Relaxed surfaces of BaOs2Si2 (Pnma)

Miller indices refer to the conventional cell with roughly a = 9.3 Å, b = 4.1 Å, c = 10.3 Å. A slab's termination, or an adsorbate's site, needn't be the most stable one. Unless it was free, the lattice is the bulk crystal's, which may come from another functional.

A (100) slab (16 Ba, 32 Os and 32 Si atoms), relaxed in r2SCAN:
80
Lattice="8.0727 0 0 0 10.4045 0 0 0 34.9875" pbc="T T F"
Ba 5 3.566 8.048
Ba 7.222 8.34 7.959
Si 4.991 0.334 8.601
Si 0.972 0.847 9.019
Os 3.084 0.925 9.815
Os 6.92 0.959 9.798
Os 7.051 5.482 9.976
Si 4.998 7.004 10.017
Os 3.092 5.405 10.093
Si 1.085 6.965 10.133
Si 2.572 3.1 10.223
Si 7.426 3.152 10.21
Os 0.99 9.334 10.464
Os 5.016 9.287 10.474
Os 0.992 4.605 11.196
Os 5.114 4.858 11.212
Si 3.013 9.808 11.665
Si 7.029 9.82 11.653
Ba 5.026 1.847 12.575
Ba 0.961 1.668 12.729
Ba 3.052 7.013 12.844
Ba 7.048 7.044 12.81
Si 0.993 4.647 13.683
Si 5.071 4.7 13.767
Os 3.08 10.008 14.124
Os 6.981 10.017 14.194
Os 3.01 4.118 14.806
Si 1.005 8.885 14.772
Os 7.085 4.101 14.858
Si 5.026 8.824 14.921
Si 3.041 1.733 15.3
Os 0.989 6.432 15.306
Si 7.03 1.701 15.394
Os 5.068 6.417 15.433
Os 1.032 0.551 15.99
Os 5.002 0.567 16.077
Si 7.109 5.838 16.52
Si 2.988 5.858 16.457
Ba 1.011 3.524 17.475
Ba 5.056 3.538 17.466
Ba 3.016 8.74 17.522
Ba 7.062 8.726 17.513
Si 0.964 0.636 18.467
Si 5.085 0.656 18.53
Os 3.07 5.769 18.911
Os 7.04 5.753 18.997
Os 3.005 1.215 19.555
Si 1.043 6.903 19.593
Os 7.083 1.23 19.681
Si 5.031 6.935 19.688
Si 3.047 3.622 20.066
Os 0.987 9.303 20.13
Si 7.068 3.682 20.215
Os 5.063 9.32 20.181
Os 1.092 4.815 20.794
Os 4.992 4.805 20.864
Si 3.002 9.902 21.22
Si 7.08 9.849 21.304
Ba 5.021 1.81 22.144
Ba 1.024 1.842 22.177
Ba 7.112 6.871 22.258
Ba 3.047 7.049 22.412
Si 1.044 4.618 23.334
Si 5.06 4.605 23.322
Os 7.081 9.807 23.791
Os 2.959 10.06 23.775
Os 3.056 4.085 24.513
Os 7.083 4.131 24.524
Si 5.5 8.303 24.765
Si 0.647 8.354 24.778
Os 4.98 0.203 24.894
Si 6.988 1.763 24.855
Os 1.022 0.28 25.011
Si 3.074 1.802 24.971
Os 4.989 6.127 25.173
Os 1.152 6.161 25.19
Si 7.1 6.049 25.969
Si 3.081 5.536 26.386
Ba 3.072 8.768 26.939
Ba 0.851 3.138 27.028

A (100) slab (8 Ba, 16 Os and 16 Si atoms), relaxed in r2SCAN with the first 20 atoms held:
40
Lattice="4.0364 0 0 0 10.4045 0 0 0 33.9602" pbc="T T F"
Si 1.009 0.577 12.684
Os 3.027 5.679 13.14
Os 3.027 1.154 13.819
Si 1.009 6.837 13.807
Si 3.027 3.568 14.343
Os 1.009 9.251 14.33
Os 1.009 4.726 15.009
Si 3.027 9.828 15.465
Ba 1.009 1.741 16.44
Ba 3.027 6.943 16.493
Si 1.009 4.625 17.468
Os 3.027 9.928 17.924
Os 3.027 4.048 18.602
Si 1.009 8.77 18.59
Si 3.027 1.635 19.126
Os 1.009 6.356 19.114
Os 1.009 0.477 19.793
Si 3.027 5.779 20.249
Ba 1.009 3.461 21.224
Ba 3.027 8.664 21.276
Si 1.009 4.605 7.868
Os 3.027 4.374 8.827
Si 3.027 2.14 8.974
Si 1.009 8.65 8.977
Os 3.027 10.238 9.068
Os 1.009 6.355 9.499
Os 1.009 0.523 10.172
Si 3.027 5.877 10.688
Ba 1.009 3.496 11.587
Ba 3.027 8.665 11.773
Si 1.009 0.604 22.275
Os 3.027 5.723 22.807
Os 3.027 1.132 23.439
Si 1.009 7.16 23.413
Si 3.027 3.467 23.887
Os 1.009 4.891 24.112
Os 1.009 9.397 24.062
Si 3.027 9.858 25.126
Ba 1.009 2.009 25.986
Ba 3.027 6.758 25.992

A (001) slab (4 Ba, 8 Os and 8 Si atoms), relaxed in r2SCAN:
20
Lattice="4.0364 0 0 0 9.5677 0 0 0 24.4838" pbc="T T F"
Ba 3.027 2.51 7.695
Si 1.009 9.236 8.2
Os 1.009 5.044 8.641
Si 3.027 6.248 8.938
Os 3.027 8.649 9.202
Os 1.009 0.945 10.185
Si 1.009 3.368 10.23
Os 3.027 4.521 10.699
Ba 1.009 7.098 11.349
Si 3.027 0.22 11.355
Ba 1.009 2.314 13.135
Si 3.027 5.004 13.129
Os 3.027 9.305 13.785
Os 1.009 5.728 14.299
Si 1.009 8.152 14.253
Os 3.027 3.866 15.282
Si 3.027 1.464 15.546
Os 1.009 0.26 15.843
Si 1.009 4.453 16.284
Ba 3.027 7.294 16.789

A (210) slab (16 Ba, 32 Os and 32 Si atoms), relaxed in r2SCAN with the first 30 atoms held:
80
Lattice="10.4045 0 0 0 12.5183 0 0 0 27.667" pbc="T T F"
Os 9.928 6.196 11.76
Os 5.679 12.455 11.76
Os 4.726 2.666 12.098
Os 0.477 8.925 12.098
Os 9.251 2.148 12.535
Os 6.356 8.407 12.535
Ba 6.943 5.102 12.683
Ba 8.664 11.361 12.683
Si 6.837 1.747 12.873
Si 8.77 8.007 12.873
Si 9.828 4.317 13.346
Si 5.779 10.576 13.346
Si 0.577 0.889 13.597
Si 4.625 7.148 13.597
Si 3.568 3.459 14.07
Si 1.635 9.718 14.07
Ba 3.461 0.104 14.26
Ba 1.741 6.363 14.26
Os 1.154 3.058 14.408
Os 4.048 9.317 14.408
Os 5.679 2.54 14.845
Os 9.928 8.799 14.845
Os 4.726 5.269 15.183
Os 0.477 11.528 15.183
Os 9.251 4.751 15.62
Os 6.356 11.01 15.62
Ba 8.664 1.445 15.768
Ba 6.943 7.705 15.768
Si 6.837 4.35 15.958
Si 8.77 10.609 15.958
Ba 2.15 2.533 8.113
Ba 7.588 3.51 8.133
Ba 3.052 8.792 8.113
Ba 8.019 9.769 8.133
Si 1.259 6.032 8.665
Si 3.944 12.292 8.665
Os 3.545 5.81 9.307
Os 1.657 12.069 9.307
Os 5.289 1.6 9.547
Os 10.317 7.859 9.547
Si 7.325 0.343 9.679
Os 9.93 4.845 9.734
Si 8.282 6.602 9.679
Os 5.676 11.104 9.734
Os 9.682 0.216 9.756
Os 5.925 6.475 9.756
Si 4.983 3.987 10.018
Si 0.219 10.246 10.018
Si 9.858 2.522 10.293
Si 5.749 8.781 10.293
Si 3.506 0.934 11.007
Si 1.697 7.193 11.007
Os 1.153 1.008 11.302
Os 4.049 7.267 11.302
Ba 2.066 4.073 11.453
Ba 3.136 10.332 11.453
Si 5.699 0.637 16.281
Si 9.908 6.896 16.281
Si 0.57 3.446 16.702
Si 4.632 9.705 16.702
Si 3.4 5.839 17.205
Si 1.803 12.098 17.205
Os 1.049 5.583 17.521
Os 4.153 11.843 17.521
Si 6.054 2.724 17.588
Si 9.553 8.984 17.588
Os 5.533 4.959 17.798
Os 10.074 11.219 17.798
Os 0.441 1.395 17.935
Os 4.762 7.654 17.935
Os 6.579 0.68 18.456
Os 9.028 6.939 18.456
Ba 3.003 2.762 18.849
Ba 2.199 9.021 18.849
Si 8.933 0.404 18.914
Si 6.674 6.664 18.914
Ba 8.583 3.647 19.424
Ba 7.024 9.906 19.424
Si 0.418 6.135 19.65
Si 4.784 12.394 19.65
